Relaxed structures: amorphous Zr67Ir18Ca15

A learned potential made each cell by melting and quenching, and DFT then relaxed it at 0 K.

A cell of the glass, with its volume free (15 Ca, 18 Ir and 67 Zr atoms), relaxed in r2SCAN:
100
Lattice="13.2755 0 0 0 13.2755 0 0 0 13.2755" pbc="T T T"
Ca 5.776 12.576 0.427
Zr 4.178 8.633 0.548
Ir 8.853 5.281 0.792
Zr 9.058 8.124 0.794
Zr 12.52 9.221 0.877
Ca 9.763 11.334 1.226
Ca 8.566 1.506 1.329
Zr 2.374 3.722 1.25
Zr 11.42 6.292 1.35
Ir 11.546 1.413 1.535
Zr 1.405 6.803 1.498
Ir 13.031 4.187 1.641
Ir 7.151 10.264 1.617
Ca 12.958 12.206 1.669
Ir 4.245 5.564 1.94
Zr 2.072 9.937 2.135
Zr 6.761 4.308 2.179
Ca 2.838 0.116 2.328
Zr 6.303 7.547 2.282
Ir 10.881 8.475 2.915
Zr 4.943 10.439 3.049
Zr 0.239 2.19 3.428
Zr 8.863 6.362 3.421
Ca 10.352 3.513 3.451
Zr 3.394 7.741 3.627
Ca 4.974 2.234 3.656
Zr 8.231 9.439 3.787
Ca 7.39 12.743 3.781
Zr 0.182 8.817 3.857
Zr 10.902 0.241 3.973
Zr 2.554 4.632 4.011
Zr 12.87 5.59 4
Ir 7.637 3.489 4.562
Zr 11.034 10.525 4.757
Ir 4.222 12.527 4.756
Ir 5.691 8.592 4.914
Zr 0.388 12.324 4.878
Ca 5.676 5.789 4.991
Zr 2.721 10.332 5.315
Ir 0.691 3.689 5.613
Zr 2.488 1.223 5.701
Zr 10.897 7.591 5.712
Zr 8.908 1.718 6.095
Zr 12.068 1.802 6.211
Zr 5.929 10.829 6.168
Zr 9.067 5.04 6.305
Ca 1.681 6.96 6.41
Zr 5.882 0.507 6.451
Zr 8.011 8.239 6.637
Ir 11.199 12.322 6.686
Zr 13.177 9.573 6.792
Zr 8.549 12.01 6.92
Ca 5.953 3.585 7.05
Zr 12.283 5.007 7.286
Zr 2.592 4.163 7.475
Zr 4.389 8.918 7.61
Zr 3.329 12.045 7.712
Ir 10.311 3.201 7.921
Zr 0.197 12.349 8.025
Zr 10.478 10.016 8.155
Zr 0.842 1.99 8.252
Zr 3.813 1.572 8.401
Zr 6.048 6.656 8.37
Zr 10.101 6.932 8.586
Ir 5.957 12.403 8.701
Zr 10.613 0.509 8.842
Zr 7.576 1.425 8.924
Zr 7.11 9.834 9.041
Zr 2.045 9.771 9.247
Zr 8.314 4.455 9.384
Ir 0.643 5.066 9.364
Zr 2.786 6.595 9.484
Zr 12.877 7.648 9.541
Zr 11.929 3.321 10.166
Ir 12.884 0.666 10.321
Zr 5.378 4.414 10.287
Zr 7.924 7.299 10.512
Zr 2.185 13.092 10.454
Zr 4.647 11.086 10.571
Zr 4.728 8.147 10.733
Ca 2.476 3.148 10.823
Zr 5.347 1.068 10.853
Ir 9.602 2.253 10.862
Ca 8.338 12.188 10.995
Ca 12.727 10.99 11.14
Zr 10.193 9.003 11.229
Zr 10.143 5.833 11.625
Zr 1.706 8.332 11.972
Zr 7.609 3.273 12.134
Zr 0.251 5.328 12.118
Zr 11.007 0.448 12.261
Ir 12.154 7.547 12.272
Zr 6.877 9.31 12.449
Zr 3.491 5.878 12.621
Ir 3.447 0.603 12.662
Zr 6.528 6.09 12.859
Zr 2.669 11.247 12.881
Ca 0.614 1.606 12.992
Zr 4.908 2.9 13.206
Zr 10.876 3.456 13.244

A cell of the glass, with its volume free (15 Ca, 18 Ir and 67 Zr atoms), relaxed in r2SCAN:
100
Lattice="13.3301 0 0 0 13.3301 0 0 0 13.3301" pbc="T T T"
Zr 9.322 2.839 0.032
Ca 12.348 8.136 0.002
Ca 1.987 9.831 0.129
Ca 4.466 12.581 0.146
Zr 10.968 0.069 0.287
Ca 4.502 7.139 0.512
Ca 13.241 3.201 0.582
Zr 7.392 5.405 0.726
Ir 8.406 8.008 0.983
Ca 4.116 3.765 1.163
Zr 10.414 5.648 1.334
Ir 12.509 11.419 1.251
Ir 2.445 0.936 1.696
Zr 6.634 1.596 1.806
Ir 4.733 10.191 1.805
Ir 8.904 0.467 2.082
Ir 11.146 2.098 2.101
Ca 1.172 6.113 2.071
Zr 7.513 11.323 2.218
Zr 10.35 8.916 2.617
Zr 2.281 11.719 2.685
Zr 13.168 0.439 2.793
Zr 6.543 8.238 2.917
Ir 5.937 5.502 2.971
Zr 8.52 3.486 3.132
Zr 3.209 8.694 3.175
Zr 10.518 11.844 3.245
Zr 13.312 9.754 3.3
Zr 2.243 2.781 3.543
Zr 4.521 0.306 3.581
Zr 11.462 4.101 3.843
Zr 9.009 6.598 3.794
Zr 12.094 6.898 3.993
Zr 5.665 3.091 4.261
Zr 3.699 5.571 4.39
Zr 5.487 10.855 4.424
Zr 7.683 0.126 4.512
Zr 10.522 1.284 4.728
Zr 8.335 10.146 4.819
Zr 2.111 0.344 5.494
Zr 0.014 2.279 5.459
Zr 6.807 5.674 5.479
Zr 1.549 7.856 5.467
Zr 2.724 10.645 5.524
Zr 0.867 4.896 5.621
Zr 12.933 11.967 5.563
Zr 11.128 9.28 5.717
Zr 4.803 8.135 5.774
Ir 10.249 12.127 5.99
Zr 8.867 3.471 6.205
Zr 3.387 3.046 6.313
Zr 10.15 6.22 6.431
Ir 7.179 12.102 6.733
Zr 4.653 12.937 6.815
Zr 6.655 1.827 6.933
Zr 7.732 8.177 7.042
Ir 0.169 9.506 6.998
Zr 11.54 3.85 7.355
Zr 12.082 0.811 7.459
Zr 12.973 6.717 7.547
Zr 2.762 5.988 7.739
Zr 9.36 0.619 7.789
Zr 5.623 4.514 7.912
Ir 3 8.551 7.871
Zr 5.536 10.311 7.893
Zr 9.065 10.761 7.943
Zr 2.089 10.944 8.296
Zr 0.992 3.613 8.413
Zr 12.033 11.131 8.415
Zr 10.621 8.197 8.713
Zr 5.418 7.352 8.814
Zr 4.464 1.796 8.869
Ca 1.387 0.488 9.001
Zr 8.208 6.016 9.083
Zr 8.346 3.065 9.396
Zr 7.058 13.245 9.404
Ir 3.517 4.111 9.542
Ca 0.52 8.678 10.014
Zr 7.715 9.166 10.133
Zr 4.11 12.453 10.247
Ca 11.427 5.113 10.564
Zr 9.781 12.157 10.631
Ca 11.853 1.531 10.703
Ca 4.038 9.281 10.857
Ir 10.58 9.622 10.872
Zr 5.683 5.136 11.01
Ir 6.416 11.364 11.048
Ir 1.743 11.571 10.956
Ir 8.945 1.224 11.194
Ca 1.978 5.767 11.298
Ir 8.336 4.66 11.614
Ca 2.668 2.237 11.739
Ca 6.207 2.167 11.771
Ir 6.738 7.347 11.77
Zr 12.556 11.286 11.752
Zr 9.403 7.241 12.007
Zr 7.853 12.89 12.915
Zr 6.496 9.716 13.152
Zr 1.011 13.078 13.223
Zr 9.772 10.371 13.319

A cell of the glass, with its volume free (15 Ca, 18 Ir and 67 Zr atoms), relaxed in r2SCAN:
100
Lattice="13.3629 0 0 0 13.3629 0 0 0 13.3629" pbc="T T T"
Zr 3.075 11.033 0.108
Zr 2.494 3.1 0.336
Zr 5.739 3.452 0.571
Ir 13.149 3.223 0.847
Zr 0.8 12.874 0.814
Ca 8.926 4.011 1.13
Zr 5.901 7.036 1.096
Ca 11.282 0.767 1.233
Ir 5.531 11.836 1.221
Ca 7.749 0.535 1.548
Zr 4.446 0.89 1.705
Ca 11.489 6.408 1.735
Ir 0.95 7.284 1.94
Zr 3.649 5.407 1.986
Zr 7.203 10.056 2.125
Zr 4.123 9.397 2.316
Zr 1.068 9.982 2.274
Ca 10.773 10.007 2.438
Ir 6.921 5.117 2.676
Zr 0.943 1.768 2.794
Zr 0.768 4.819 2.983
Zr 2.825 12.234 3.036
Ir 3.349 3.021 3.101
Zr 8.637 7.275 3.382
Zr 6.088 2.693 3.573
Ca 11.207 3.197 3.678
Zr 13.222 12.404 3.762
Zr 5.8 12.489 3.974
Zr 2.618 7.352 4.051
Zr 5.635 6.562 4.376
Zr 12.89 8.093 4.404
Ca 9.505 12.251 4.5
Ir 7.94 9.55 4.552
Ir 10.67 6.415 4.795
Zr 3.572 1.186 5.013
Zr 5.256 9.688 5.034
Zr 8.389 4.652 5.051
Zr 2.211 10.221 5.164
Zr 3.085 4.667 5.285
Zr 0.775 2.709 5.668
Zr 12.783 5.304 5.917
Zr 10.136 8.878 5.857
Zr 11.726 0.815 6.037
Zr 12.634 10.729 6.239
Ir 6.005 0.662 6.312
Zr 8.556 1.657 6.255
Ir 1.346 7.797 6.336
Zr 1.278 13.035 6.35
Zr 5.707 3.322 6.361
Ir 10.782 3.33 6.506
Zr 7.157 8.146 6.718
Ir 6.68 5.651 6.908
Zr 4.083 7.355 6.935
Ca 7.498 11.43 6.956
Zr 4.119 12.167 7.006
Zr 9.878 5.735 7.523
Zr 3.185 2.577 7.835
Zr 12.488 7.946 7.795
Ir 4.796 9.763 7.774
Ir 10.388 12.813 7.79
Zr 1.763 5.376 7.902
Zr 1.949 9.9 8.224
Ir 9.239 8.284 8.346
Zr 0.184 2.154 8.67
Zr 7.565 3.364 8.692
Zr 12.971 12.45 8.69
Zr 10.455 2.282 8.901
Zr 5.55 0.85 8.999
Zr 12.521 4.881 9.018
Zr 10.59 10.413 8.965
Zr 4.685 4.966 9.058
Zr 8.336 0.106 9.266
Zr 2.525 0.34 9.369
Zr 7.406 6.588 9.45
Ir 13.113 9.809 9.685
Ca 7.22 9.92 9.944
Ir 9.43 4.643 9.98
Zr 4.196 8.026 9.976
Zr 4.161 11.25 10.194
Zr 1.08 7.226 10.276
Zr 1.84 3.932 10.614
Ca 10.905 7.254 10.589
Ca 11.086 13.185 11.133
Zr 4.736 2.616 11.223
Ir 2.346 9.523 11.153
Zr 0.965 11.866 11.29
Zr 7.989 1.892 11.527
Zr 7.191 4.673 11.581
Ir 5.982 7.141 11.723
Zr 0.423 1.604 11.872
Ca 11.317 3.8 11.982
Zr 6.047 12.915 12.027
Zr 3.98 5.399 12.148
Zr 3.139 0.361 12.379
Zr 5.538 9.567 12.725
Ca 12.865 9.272 12.76
Ca 8.881 11.321 12.783
Ca 8.628 7.701 12.994
Zr 0.719 5.58 13.19
Zr 2.83 7.937 13.341

A cell of the glass, with its volume free (15 Ca, 18 Ir and 67 Zr atoms), relaxed in r2SCAN:
100
Lattice="13.292 0 0 0 13.292 0 0 0 13.292" pbc="T T T"
Zr 13.139 8.006 0.044
Ir 5.484 7.221 0.361
Zr 2.931 8.399 0.368
Zr 13.285 0.483 0.519
Zr 3.458 11.73 0.459
Zr 7.976 1.257 0.651
Zr 10.401 12.4 0.687
Zr 0.614 10.914 0.874
Zr 1.858 5.578 0.951
Zr 6.447 4.071 1.137
Zr 10.795 2.057 1.531
Zr 2.574 1.197 1.693
Ir 3.562 3.721 1.749
Zr 9.529 4.871 1.808
Zr 10.024 8.166 1.954
Zr 0.358 3.099 2.112
Zr 7.322 7.054 2.29
Ca 5.192 9.757 2.527
Zr 4.437 6.152 2.611
Zr 11.776 10.327 2.666
Zr 8.534 11.075 2.733
Ca 5.608 0.236 2.799
Ca 12.561 6.344 2.898
Ir 9.924 0.058 3.241
Ca 1.677 8.696 3.247
Zr 2.351 11.978 3.41
Zr 12.789 0.315 3.468
Ir 7.434 4.747 3.638
Zr 8.452 2.302 3.661
Zr 5.067 3.479 3.904
Zr 11.136 3.669 4.265
Zr 1.904 4.764 4.404
Ir 9.774 9.522 4.373
Ir 0.185 11.101 4.497
Zr 2.599 1.549 4.727
Ir 0.168 2.607 4.935
Ca 9.546 6.557 4.888
Zr 10.944 11.728 5.309
Ca 6.8 9.384 5.388
Ca 12.527 8.493 5.634
Ir 12.751 5.393 5.737
Zr 4.445 12.361 5.667
Ca 7.796 12.811 5.699
Zr 6.389 5.864 5.832
Ca 3.589 7.713 5.85
Zr 10.635 1.185 5.988
Ir 3.965 4.798 6.043
Zr 2.124 10.821 6.312
Zr 0.45 0.219 6.522
Ca 5.476 2.315 6.656
Zr 8.867 3.579 6.698
Zr 12.259 3.284 7.344
Ir 3.042 0.805 7.426
Ca 9.301 9.029 7.365
Zr 2.161 3.334 7.461
Ir 8.418 6.043 7.685
Zr 11.181 6.185 7.753
Zr 0.928 6.331 7.796
Ir 7.805 1.45 8.081
Zr 4.757 10.078 8.181
Ca 12.623 10.558 8.207
Ir 11.851 0.32 8.274
Zr 5.655 12.914 8.315
Zr 3.861 6.022 8.695
Zr 6.627 7.553 8.747
Ca 9.34 12.23 8.834
Zr 2.213 8.777 8.859
Zr 2.252 12.107 8.933
Ca 6.64 4.071 9.209
Zr 10.064 2.03 9.375
Zr 0.592 1.537 9.494
Zr 3.792 1.904 9.995
Zr 9.739 5.245 9.992
Ir 2.425 4.234 10.054
Zr 12.949 4.614 10.164
Zr 12.375 7.702 10.199
Zr 7.032 10.366 10.21
Zr 9.225 8.306 10.388
Zr 7.199 0.902 10.733
Zr 4.612 8.287 10.905
Zr 4.48 11.91 10.852
Ca 12.127 12.231 10.985
Zr 1.865 6.749 11.146
Zr 1.764 9.996 11.501
Zr 2.052 0.066 11.745
Ir 9.593 0.773 11.849
Zr 11.917 2.229 11.844
Ir 8.994 11.267 11.767
Ir 6.411 3.331 11.923
Zr 7.24 6.203 11.953
Zr 4.296 5.026 12.183
Zr 9.094 3.569 12.299
Zr 1.649 3.063 12.375
Zr 10.202 6.837 12.588
Zr 11.023 9.721 12.698
Ir 5.142 9.971 12.828
Zr 4.824 1.537 12.946
Zr 6.826 12.017 13.059
Zr 12.219 4.887 13.236
Zr 7.826 9.121 13.158

A cell of the glass, with its volume free (15 Ca, 18 Ir and 67 Zr atoms), relaxed in r2SCAN:
100
Lattice="13.3134 0 0 0 13.3134 0 0 0 13.3134" pbc="T T T"
Zr 12.691 10.66 0.528
Zr 9.987 7.473 0.617
Zr 0.956 3.08 0.78
Ir 3.729 4.918 0.83
Zr 6.093 3.819 0.892
Zr 6.794 6.921 0.947
Zr 9.149 13.25 1.093
Zr 3.192 0.863 1.37
Zr 5.021 9.487 1.509
Zr 11.07 2.761 1.646
Ir 9.013 4.991 1.608
Ir 2.615 11.553 1.737
Zr 1.355 5.738 1.913
Zr 1.694 8.905 1.867
Zr 8.692 10.076 2.209
Zr 0.094 0.679 2.596
Ir 5.475 1.785 2.584
Zr 8.154 2.423 2.557
Zr 5.366 12.323 2.586
Zr 11.877 6.043 2.802
Zr 11.882 8.861 2.802
Zr 4.043 6.762 2.855
Zr 11.077 11.918 2.94
Zr 3.339 3.405 3.192
Ir 6.337 7.903 3.475
Zr 0.704 11.231 3.542
Zr 8.994 7.353 3.627
Zr 0.027 3.431 3.768
Zr 8.075 12.794 3.919
Zr 10.1 4.322 4.025
Zr 10.642 1.307 4.242
Ca 6.635 4.961 4.162
Zr 2.905 0.203 4.346
Zr 3.528 10.038 4.327
Zr 1.616 7.401 4.491
Zr 6.683 10.188 4.614
Zr 5.59 1.605 5.248
Ir 11.127 7.744 5.162
Zr 9.895 10.208 5.194
Ir 0.596 1.123 5.259
Ir 3.152 5.233 5.257
Ir 5.152 12.284 5.407
Zr 4.747 7.476 5.735
Zr 13.106 9.364 5.878
Zr 12.24 12.37 5.911
Ir 9.597 12.844 6.035
Ca 13.2 5.728 6.21
Zr 2.355 2.821 6.408
Zr 2.077 11.604 6.549
Ca 8.544 2.462 6.685
Ca 7.641 7.932 6.949
Ca 12.072 2.584 7.013
Ca 9.983 5.771 7.003
Zr 5.067 4.522 7.144
Zr 2.534 8.649 7.228
Zr 7.198 12.78 7.314
Zr 4.937 10.441 7.392
Zr 4.153 0.235 7.776
Ir 6.006 2.073 7.93
Ir 0.124 10.847 8.057
Zr 2.502 5.717 8.19
Ca 10.956 9.357 8.272
Ca 0.765 0.567 8.499
Ir 1.094 3.621 8.733
Ca 10.448 12.722 8.816
Zr 4.924 7.557 8.967
Zr 7.308 5.143 9.202
Zr 3.655 3.037 9.496
Zr 0.529 8.616 9.616
Zr 3.01 10.647 9.627
Ca 12.609 5.567 9.666
Ca 7.686 10.159 9.788
Ca 10.054 2.997 10.196
Zr 5.736 12.781 10.278
Ir 2.728 7.511 10.5
Zr 6.507 2.56 10.595
Ir 6.941 7.159 10.739
Ca 9.817 7.347 10.689
Zr 13.199 11.451 10.677
Zr 3.036 0.216 10.842
Zr 0.866 2.404 11.107
Zr 8.435 0.237 11.406
Zr 5.099 5.358 11.387
Ir 11.977 9.295 11.442
Zr 1.884 5.175 11.61
Zr 5.329 9.104 11.693
Zr 8.224 4.847 12.296
Zr 1.991 9.837 12.26
Ca 11.554 0.62 12.438
Zr 3.664 2.757 12.497
Zr 9.896 10.642 12.53
Ca 11.651 4.764 12.837
Ir 7.961 8.802 12.78
Zr 4.256 11.74 12.844
Zr 13.253 7.601 13.008
Zr 1.194 12.922 13.09
Ir 8.793 2.313 13.152
Zr 3.427 7.308 13.169
Zr 6.21 0.926 13.275
Zr 7.06 11.348 13.274

A cell of the glass, with its volume free (15 Ca, 18 Ir and 67 Zr atoms), relaxed in r2SCAN:
100
Lattice="13.2646 0 0 0 13.2646 0 0 0 13.2646" pbc="T T T"
Zr 11.623 3.937 0.098
Zr 5.05 3.486 0.175
Zr 12.64 9.471 0.202
Zr 7.97 8.521 0.297
Ca 2.558 8.737 0.457
Zr 10.825 12.106 0.713
Zr 0.819 12.174 0.661
Zr 3.139 0.8 0.872
Ca 7.419 13.126 1.312
Zr 3.3 5.279 1.595
Zr 9.208 5.904 1.754
Zr 10.267 9.165 1.848
Zr 7.869 3.04 1.907
Zr 12.72 1.405 1.952
Ir 7.339 10.316 2.113
Zr 6.16 5.624 2.328
Zr 12.273 6.797 2.391
Ir 10.063 0.759 2.478
Zr 0.525 4.374 2.488
Zr 5.226 8.778 2.542
Ir 2.568 2.646 2.672
Ir 0.372 9.12 2.718
Zr 2.625 10.643 2.905
Zr 12.555 11.543 3.242
Ca 4.968 12.82 3.189
Zr 5.206 2.861 3.317
Zr 10.709 3.384 3.266
Zr 2.314 7.451 3.524
Zr 1.713 0.135 3.563
Zr 9.401 11.535 3.647
Zr 8.083 8.169 3.796
Ir 10.106 6.603 4.339
Zr 7.889 1.274 4.421
Zr 8.183 4.594 4.402
Zr 11.447 8.969 4.501
Zr 3.018 4.645 4.673
Zr 5.296 6.864 4.899
Zr 11.215 0.741 4.989
Zr 0.54 2.741 4.982
Ir 4.006 9.289 5.017
Ca 6.519 10.883 4.981
Zr 0.273 5.978 5.472
Ca 1.086 9.639 5.647
Zr 3.288 1.592 5.663
Zr 10.907 4.684 5.98
Ir 11.456 11.258 5.954
Ir 8.826 12.623 6.05
Zr 3.619 11.769 6.146
Ir 5.641 0.399 6.159
Zr 0.503 13.021 6.352
Zr 9.2 9.971 6.518
Ca 5.761 3.549 6.732
Zr 3.163 6.881 6.74
Zr 9.145 2.215 6.903
Ca 8.239 6.66 6.966
Zr 11.399 7.896 7.238
Zr 12.377 2.384 7.532
Zr 2.076 4.195 7.575
Ca 5.574 9.102 7.576
Ir 0.715 7.411 7.829
Ir 1.776 1.665 8.051
Zr 10.621 12.912 8.095
Ir 9.646 4.284 8.289
Zr 12.832 10.559 8.282
Ir 2.205 11.991 8.387
Zr 4.292 0.699 8.486
Zr 12.303 5.334 8.607
Zr 2.447 9.312 8.579
Ca 7.353 12.367 8.557
Zr 10.043 9.858 9.35
Zr 13.247 0.19 9.43
Ca 5.441 5.836 9.469
Ca 7.548 2.406 9.82
Zr 1.988 6.186 9.936
Ca 9.62 6.603 10.047
Zr 10.826 2.788 10.175
Zr 0.612 3.285 10.291
Zr 12.695 8.2 10.347
Zr 4.292 11.354 10.268
Zr 3.677 3.273 10.392
Ca 7.08 8.983 10.516
Ir 9.939 0.245 10.678
Zr 3.845 8.517 10.976
Zr 1.364 10.671 11.022
Zr 2.359 0.628 11.103
Zr 11.757 11.492 11.089
Ir 12.377 5.46 11.234
Ca 5.672 0.563 11.838
Zr 8.527 11.534 11.857
Ir 10.152 9.469 12.043
Ir 3.441 5.392 12.068
Zr 12.652 1.132 12.215
Ca 8.114 4.673 12.239
Ir 3.2 11.667 12.713
Zr 5.416 6.906 12.914
Zr 10.903 7.036 12.901
Zr 9.656 1.509 12.964
Zr 0.82 6.227 12.986
Zr 1.654 3.205 13.068
Zr 5.518 10.424 13.177
